Relaxed surfaces of La2Ir5Ga2 (R-3m)

Miller indices refer to the conventional cell with roughly a = 5.5 Å, c = 36.8 Å. A slab's termination, or an adsorbate's site, needn't be the most stable one. Unless it was free, the lattice is the bulk crystal's, which may come from another functional.

A (10-17) slab (24 Ga, 60 Ir and 24 La atoms), relaxed in r2SCAN:
108
Lattice="11.1539 0 0 -2.7885 16.5411 0 0 0 26.2462" pbc="T T F"
Ga -0.004 13.643 7.834
Ga 5.577 13.829 7.863
La 5.572 9.316 8.143
La 0.007 9.411 8.135
Ir 5.582 16.257 8.066
Ga 0.003 3.513 8.73
Ga 5.577 3.512 8.727
Ir -0.002 5.979 8.926
Ir 5.581 5.977 8.92
Ir -1.457 11.963 8.931
Ir 1.457 11.968 8.929
Ir 4.186 11.969 8.936
Ir 6.967 11.965 8.939
La 2.891 15.402 8.911
La 8.262 15.408 8.905
Ir 7.063 1.65 9.538
Ir 9.667 1.653 9.534
Ir 1.517 1.695 9.657
Ir 4.065 1.691 9.656
La 8.368 5.025 9.698
La 2.788 5.075 9.712
Ir 2.809 9.936 9.66
Ir 8.345 9.931 9.66
Ga 0 16.118 10.236
Ir 4.181 7.847 10.434
Ir 6.978 7.842 10.423
Ir 1.39 7.859 10.416
Ir 9.758 7.853 10.403
Ir 0.004 13.63 10.463
Ir 5.575 13.555 10.54
Ga 5.576 16.118 10.455
Ir 0.021 3.312 11.314
Ir 5.552 3.31 11.311
Ga -0.004 5.88 11.311
Ga 5.582 5.871 11.305
Ga -0.024 0.796 11.435
Ga 5.6 0.792 11.439
La -0.003 10.44 11.394
La 5.579 10.432 11.409
La 2.77 12.651 11.509
La 8.386 12.658 11.507
Ir -1.407 15.312 12.222
Ir 1.409 15.308 12.222
La 8.366 2.189 12.331
Ir 2.773 9.448 12.268
Ir 8.381 9.443 12.268
Ir 4.118 15.268 12.253
Ir 7.034 15.271 12.253
La 2.787 2.093 12.385
Ga 2.784 6.927 12.389
Ga 8.37 6.92 12.381
Ir 1.394 4.936 13.123
Ir 4.176 4.926 13.11
Ir 6.971 4.936 13.123
Ir 9.767 4.946 13.136
Ir 0 13.206 13.123
Ir 5.577 13.206 13.123
Ga 0.004 2.945 13.857
Ga 5.573 2.952 13.865
La 5.577 7.682 13.916
La 0.002 7.779 13.861
Ir 0.016 0.424 13.978
Ir 5.561 0.429 13.978
Ir -1.409 11.105 14.024
Ir 1.407 11.101 14.024
Ir 4.12 11.141 13.993
Ir 7.036 11.145 13.993
La 2.768 13.755 14.739
La 8.384 13.762 14.737
Ga 2.812 9.076 14.811
Ga 8.343 9.08 14.808
La 5.575 15.981 14.837
Ga 2.793 3.992 14.935
Ga 8.361 4.001 14.941
Ir 2.768 6.56 14.933
Ir 8.391 6.562 14.935
La 0.003 15.972 14.852
Ir 5.579 12.858 15.706
Ir 1.398 2.013 15.83
Ir 4.184 2.018 15.843
Ir 6.965 2.029 15.824
Ir 9.761 2.025 15.813
Ga 5.577 10.295 15.791
Ir -0.004 12.783 15.783
Ga 0 10.295 16.01
La 0.001 4.797 16.534
La 5.575 4.847 16.549
Ir -1.276 8.181 16.59
Ir 1.271 8.177 16.589
Ir 2.808 16.482 16.586
Ir 8.345 16.477 16.586
Ir 4.276 8.219 16.712
Ir 6.879 8.222 16.709
Ir 2.791 3.893 17.32
Ir 8.361 3.895 17.326
La 2.892 11.005 17.341
La 8.263 11.01 17.335
Ir -1.457 14.445 17.318
Ir 1.457 14.449 17.315
Ir 4.186 14.447 17.307
Ir 6.968 14.443 17.31
Ga 2.786 6.358 17.516
Ga 8.366 6.36 17.52
La 2.781 0.461 18.111
La 8.37 0.555 18.103
Ir 5.572 10.156 18.18
Ga 5.577 12.583 18.383
Ga 0.004 12.769 18.413

A (01-18) slab (16 Ga, 40 Ir and 16 La atoms), relaxed in r2SCAN with the first 27 atoms held:
72
Lattice="5.577 0 0 0 17.6773 0 0 0 28.5317" pbc="T T F"
Ga 2.788 0.159 11.993
La 0 6.975 12.193
Ir 2.788 2.689 12.358
Ga 0 11.624 12.437
Ir 2.788 5.32 12.782
Ir 0 14.158 12.782
Ga 0 16.692 13.127
Ir 2.788 7.95 13.207
La 0 3.664 13.372
Ga 2.788 10.481 13.571
Ir 1.408 0.947 13.996
Ir 4.169 0.947 13.996
La 2.788 15.393 14.095
Ir 1.394 12.399 14.436
Ir 4.183 12.399 14.436
La 0 9.405 14.777
Ir 1.381 6.173 14.877
Ir 4.196 6.173 14.877
Ga 0 14.317 15.301
La 2.788 3.456 15.501
Ga 2.788 8.105 15.745
Ir 0 16.848 15.666
Ir 0 1.801 16.09
Ir 2.788 10.639 16.09
Ga 2.788 13.174 16.436
Ir 0 4.431 16.515
La 2.788 0.145 16.68
Ir 1.329 1.588 8.113
Ir 4.248 1.588 8.113
La 0 16.572 8.159
Ga 0 3.723 8.554
Ir 1.428 13.08 8.572
Ir 4.149 13.08 8.572
La 2.788 10.511 8.652
Ga 2.788 15.116 9.079
Ir 0 6.259 9.274
Ir 2.788 17.583 9.424
Ir 0 8.716 9.604
Ga 2.788 2.726 9.732
La 2.788 6.975 9.841
Ir 0 11.324 9.893
Ga 0 13.989 10.318
Ir 1.345 4.477 10.747
Ir 4.232 4.477 10.747
La 0 1.356 10.776
Ir 1.344 15.977 11.08
Ir 4.233 15.977 11.08
La 2.788 12.889 11.398
Ir 1.449 9.684 11.544
Ir 4.128 9.684 11.544
Ga 0 6.941 16.881
Ir 1.333 15.098 17.333
Ir 4.244 15.098 17.333
La 0 11.931 17.482
Ir 1.384 8.848 17.774
Ir 4.193 8.848 17.774
La 2.788 5.777 17.973
Ir 1.406 2.755 18.178
Ir 4.171 2.755 18.178
Ga 2.788 10.843 18.5
La 0 0.176 18.985
Ir 2.788 13.446 18.989
Ga 0 4.602 19.218
Ir 2.788 16.022 19.278
Ir 0 7.053 19.384
Ir 2.788 0.781 19.567
Ga 0 9.637 19.817
La 0 14.281 20.219
Ga 2.788 3.182 20.263
Ir 1.369 11.661 20.305
Ir 4.208 11.661 20.305
La 2.788 8.449 20.465

A (0 1 -1 11) slab (16 Ga, 40 Ir and 16 La atoms), relaxed in r2SCAN with the first 31 atoms held:
72
Lattice="5.577 0 0 2.7885 21.4528 0 0 0 26.3313" pbc="T T F"
Ir 2.788 2.212 11.084
Ga 2.788 19.916 11.278
Ir 1.408 9.253 11.384
Ir 4.169 9.253 11.384
La 5.577 6.472 11.582
La 2.788 12.462 11.784
Ir 2.788 4.746 11.909
Ir 4.183 15.472 11.909
Ir 6.971 15.472 11.909
La 5.577 18.483 12.034
La 5.577 3.019 12.236
Ir 1.408 0.239 12.434
Ir 4.169 0.239 12.434
Ga 5.577 11.028 12.54
Ir 2.788 7.279 12.734
Ga 2.788 17.234 13.059
Ir 5.577 13.479 13.272
Ga 2.788 9.724 13.484
Ir 2.788 19.678 13.81
Ga 5.577 15.929 14.004
Ir 1.381 5.266 14.11
Ir 4.196 5.266 14.11
La 2.788 2.485 14.308
La 5.577 8.475 14.51
Ir 5.577 0.759 14.635
Ir 4.183 11.485 14.635
Ir 6.971 11.485 14.635
La 2.788 14.496 14.76
La 5.577 20.485 14.962
Ir 4.169 17.704 15.16
Ir 6.985 17.704 15.16
Ga 2.788 17.948 7.935
Ir 2.788 0.108 8.083
Ga 2.788 2.519 8.466
Ir 5.577 6.192 8.68
La 2.788 10.44 8.698
Ir 4.143 13.062 8.955
Ir 7.011 13.062 8.955
La 5.577 16.511 9.036
La 5.577 0.876 9.061
Ir 4.264 19.416 9.238
Ir 6.89 19.416 9.238
La 2.788 6.68 9.263
Ir 5.577 8.568 9.331
Ir 1.312 4.106 9.745
Ir 4.265 4.106 9.745
Ga 2.788 14.992 9.756
Ir 5.577 11.116 9.952
Ga 5.577 21.234 10.424
Ir 2.788 17.422 10.488
Ga 5.577 13.685 10.81
Ga 2.788 7.05 15.234
Ir 5.577 3.309 15.473
Ga 5.577 13.301 15.721
Ir 2.788 9.575 16.086
Ga 5.577 5.666 16.282
Ir 5.577 15.839 16.593
Ir 1.478 1.362 16.783
Ir 4.099 1.362 16.783
Ga 2.788 11.987 16.78
La 2.788 4.505 17.189
Ir 1.294 7.577 17.171
Ir 4.283 7.577 17.171
Ir 5.577 18.386 17.212
La 2.788 20.231 17.281
La 5.577 10.582 17.501
Ir 4.154 13.88 17.606
Ir 7 13.88 17.606
La 2.788 16.485 17.854
Ir 5.577 20.754 17.89
Ga 5.577 2.921 18.043
Ga 2.788 8.929 18.58

A (11-26) slab (20 Ga, 50 Ir and 20 La atoms), relaxed in r2SCAN with the first 31 atoms held:
90
Lattice="9.6596 0 0 3.2199 13.3307 0 0 0 27.9204" pbc="T T F"
La 4.83 0.47 11.99
Ga 8.05 0.599 12.049
Ga 1.61 0.638 12.067
Ir 8.066 7.416 12.119
Ir 5.635 11.581 12.502
Ir 10.465 11.581 12.502
Ir 9.644 2.415 12.885
Ga 6.44 9.193 12.937
Ga 9.66 9.232 12.955
La 3.22 9.361 13.015
Ir 5.627 6.827 13.398
Ir 10.457 6.839 13.373
La 4.83 3.692 13.474
Ir 1.61 4.332 13.769
Ir 8.05 10.998 13.769
Ir 7.253 1.837 14.139
La 8.05 4.972 14.063
Ir 2.423 1.826 14.164
La 3.22 12.635 14.523
Ga 6.44 12.763 14.582
Ga 9.66 12.803 14.6
Ir 3.236 6.249 14.652
Ir 5.635 10.414 15.035
Ir 10.465 10.414 15.035
Ir 4.814 1.248 15.418
Ga 11.27 8.026 15.47
Ga 4.83 8.065 15.488
La 8.05 8.194 15.547
Ir 5.627 5.672 15.906
Ir 10.457 5.66 15.93
La 9.66 2.526 16.007
La 3.303 10.514 7.742
Ga 6.581 11.329 7.916
Ga 9.605 11.335 7.952
Ir 9.598 4.676 8.278
La 4.632 5.724 8.392
Ir 10.578 9.153 8.426
Ir 5.69 9.146 8.496
La 8.133 7.345 8.737
Ir 8.062 13.092 8.825
Ir 11.231 6.583 8.905
Ir 2.336 4.116 9.25
Ir 7.355 4.106 9.188
Ga 3.304 1.754 9.315
Ga 6.331 1.815 9.319
La 9.64 1.645 9.499
Ir 3.267 8.442 9.715
Ir 5.703 12.762 9.949
Ir 10.408 12.804 9.947
Ir 4.806 3.56 10.343
Ga 11.292 10.409 10.434
Ga 4.814 10.408 10.467
La 8.061 10.418 10.598
Ir 5.653 7.935 10.849
Ir 10.464 8.007 10.905
La 9.597 4.91 11.084
Ir 3.224 12.251 11.06
Ir 6.455 5.499 11.186
Ir 2.416 2.957 11.606
Ir 7.206 2.952 11.628
La 3.246 6.072 11.605
Ir 6.451 3.166 16.35
Ir 3.202 9.748 16.429
La 3.291 3.736 16.458
Ir 2.389 0.634 16.643
Ir 7.229 0.728 16.682
La 8.005 11.547 17.049
Ir 8.124 5.151 17.192
Ga 4.724 11.588 17.19
Ga 11.299 11.577 17.155
Ir 10.26 9.254 17.402
Ir 5.732 9.17 17.542
Ir 9.574 0.236 17.856
Ga 6.576 6.848 18.203
La 3.192 6.896 18.186
Ir 10.544 4.574 18.32
Ir 5.563 4.556 18.369
Ir 1.616 2.098 18.634
Ga 9.59 6.929 18.628
Ir 8.027 8.938 18.767
La 4.699 1.292 18.866
Ir 3.594 9.599 19.118
Ir 5.52 12.878 19.141
Ir 10.327 12.899 19.055
La 8.168 3.042 19.157
Ir 3.317 3.963 19.262
Ga 6.106 10.513 19.675
Ir 11.025 8.816 19.799
Ga 9.468 10.72 19.849
La 3.021 11.961 20.335

A (1 0 -1 10) slab (16 Ga, 40 Ir and 16 La atoms), relaxed in r2SCAN:
72
Lattice="5.577 0 0 0 20.1443 0 0 0 27.4103" pbc="T T F"
La 0.478 9.714 7.936
La 5.55 18.773 8.016
Ir 4.537 7.62 8.316
Ir 1.342 1.13 8.405
Ir 4.172 1.127 8.411
Ga 2.876 11.796 8.682
Ga 5.569 5.452 8.907
Ir 2.902 9.339 9.374
Ir 5.528 15.604 9.358
Ga 5.519 13.16 9.487
Ir 2.752 19.506 9.536
Ir 5.545 3.065 9.655
Ga 2.672 6.866 9.795
La 2.72 14.827 10.268
La 2.756 2.563 10.492
Ir 1.321 11.322 10.624
Ir 1.338 17.619 10.602
Ir 4.163 17.619 10.585
Ir 4.226 11.289 10.683
La 5.524 8.119 10.983
La 5.546 0.206 11.08
Ir 1.344 5.165 11.073
Ir 4.157 5.15 11.115
Ga 5.526 15.789 11.754
Ga 2.723 9.553 11.898
Ir 5.559 13.279 12.149
Ir 2.757 19.519 12.109
Ir 5.56 3.191 12.289
Ir 2.754 7.042 12.447
Ga 2.781 17.053 12.663
Ga 0.009 10.829 12.776
La 2.791 12.376 13.348
Ir 1.406 1.301 13.516
Ir 4.117 1.309 13.49
La 2.768 4.088 13.678
La 5.557 6.165 13.732
Ir 1.388 15.198 13.678
Ir 4.176 15.199 13.732
Ir 1.328 8.945 13.921
Ir 4.194 8.952 13.894
La 0.002 18.022 14.063
Ga 2.798 19.569 14.635
Ga 5.57 13.345 14.748
Ir 5.542 3.212 14.963
Ir 2.771 7.062 15.121
Ir 5.546 10.879 15.302
Ir 2.771 17.119 15.261
Ga 5.511 0.701 15.512
Ga 2.738 14.608 15.656
Ir 1.368 5.103 16.296
Ir 4.133 5.089 16.338
La 2.757 10.047 16.33
La 2.736 2.134 16.427
Ir 1.438 19.109 16.728
Ir 1.374 12.779 16.826
Ir 4.126 12.779 16.808
Ir 4.109 19.076 16.787
La 5.544 7.691 16.918
La 5.509 15.571 17.142
Ga 5.461 3.388 17.615
Ir 2.756 7.189 17.755
Ir 5.54 10.891 17.874
Ga 2.731 17.238 17.923
Ir 0.114 0.914 18.036
Ir 2.74 14.793 18.052
Ga 2.781 4.801 18.503
Ga 0.087 18.602 18.728
Ir 1.384 9.126 18.999
Ir 4.131 9.124 19.005
Ir 1.749 2.634 19.094
La 2.761 11.625 19.394
La 3.267 0.539 19.474

A (10-10) slab (28 Ga, 70 Ir and 28 La atoms), relaxed in r2SCAN with the first 42 atoms held:
126
Lattice="5.577 0 0 0 36.3243 0 0 0 26.9412" pbc="T T F"
Ir 1.408 8.165 11.869
Ir 4.169 8.165 11.869
Ir 1.394 12.108 11.861
Ir 4.183 12.108 11.861
Ir 1.381 16.051 11.853
Ir 4.196 16.051 11.853
Ir 0 32.381 12.65
Ir 0 0 12.666
La 2.788 1.802 12.666
Ir 0 3.943 12.682
La 2.788 5.35 12.666
Ga 2.788 10.164 12.666
Ga 2.788 14.095 12.666
Ir 2.788 18.162 12.666
Ga 2.788 22.229 12.666
Ga 2.788 26.16 12.666
La 2.788 30.975 12.666
La 2.788 34.522 12.666
Ir 1.381 20.273 13.479
Ir 4.196 20.273 13.479
Ir 1.394 24.216 13.471
Ir 4.183 24.216 13.471
Ir 1.408 28.159 13.463
Ir 4.169 28.159 13.463
Ga 0 1.944 14.276
La 0 6.758 14.276
Ir 2.788 8.165 14.26
La 0 10.306 14.276
Ir 2.788 12.108 14.276
La 0 13.91 14.276
Ir 2.788 16.051 14.291
La 0 17.458 14.276
Ga 0 22.272 14.276
Ga 0 26.203 14.276
Ir 0 30.27 14.276
Ga 0 34.337 14.276
Ir 1.394 0 15.081
Ir 4.183 0 15.081
Ir 1.381 3.943 15.073
Ir 4.196 3.943 15.073
Ir 1.408 32.381 15.088
Ir 4.169 32.381 15.088
Ga 0 22.293 7.812
La 0 30.723 7.784
Ir 2.788 0.055 7.856
Ga 0 26.288 7.906
Ir 2.788 32.504 7.936
La 0 34.402 7.995
La 0 1.834 8.129
La 2.788 18.086 8.63
Ir 1.296 24.277 8.767
Ir 4.281 24.277 8.767
Ir 1.336 28.236 8.796
Ir 4.241 28.236 8.796
Ir 1.311 20.371 8.892
Ir 4.266 20.371 8.892
Ga 2.788 22.334 9.107
Ga 2.788 26.229 9.128
Ga 2.788 2.073 9.336
La 2.788 6.596 9.443
Ir 2.788 30.349 9.388
Ir 0 8.245 9.532
Ir 0 11.953 9.459
Ir 0 16.093 9.549
Ga 2.788 34.411 9.451
La 2.788 10.397 9.584
La 2.788 14.378 9.598
Ir 1.421 0.053 10.262
Ir 4.156 0.053 10.262
Ir 1.418 3.916 10.342
Ir 4.159 3.916 10.342
Ir 1.378 32.405 10.251
Ir 4.199 32.405 10.251
Ir 0 6.082 10.965
Ga 0 14.011 10.955
Ir 2.788 24.205 11.024
Ga 0 1.971 11.138
Ga 0 10.126 11.107
La 0 18.731 11.062
Ir 2.788 20.249 11.103
La 0 22.35 11.063
La 0 26.039 11.084
Ir 2.788 28.15 11.063
La 0 29.619 11.119
Ga 0 34.411 11.071
Ga 2.788 1.966 15.834
La 2.788 18.838 15.824
La 2.788 29.6 15.778
Ir 0 20.292 15.874
La 2.788 22.367 15.872
Ir 0 24.216 15.917
La 2.788 26.043 15.887
Ir 0 28.159 15.867
Ir 2.788 6.004 15.973
Ga 2.788 34.437 15.981
Ga 2.788 10.124 16.2
Ga 2.788 14.036 16.156
Ir 1.344 8.126 16.542
Ir 4.233 8.126 16.542
Ir 1.305 12.085 16.542
Ir 4.272 12.085 16.542
Ir 1.384 16.07 16.595
Ir 4.193 16.07 16.595
La 0 34.391 17.336
La 0 1.875 17.353
Ir 2.788 3.846 17.401
Ga 0 10.081 17.426
Ir 2.788 32.312 17.361
Ir 2.788 0.158 17.504
La 0 5.567 17.541
Ir 0 18.14 17.469
Ga 0 14.059 17.553
Ga 0 22.142 17.811
Ga 0 26.053 17.94
La 0 30.711 17.933
Ir 1.485 20.154 18.148
Ir 4.092 20.154 18.148
Ir 1.44 28.056 18.078
Ir 4.137 28.056 18.078
Ir 1.491 24.102 18.165
Ir 4.086 24.102 18.165
Ir 2.788 30.238 18.64
Ir 0 16.094 18.97
La 2.788 17.205 19.05
Ga 2.788 22.116 19.071
Ga 2.788 26.144 19.053
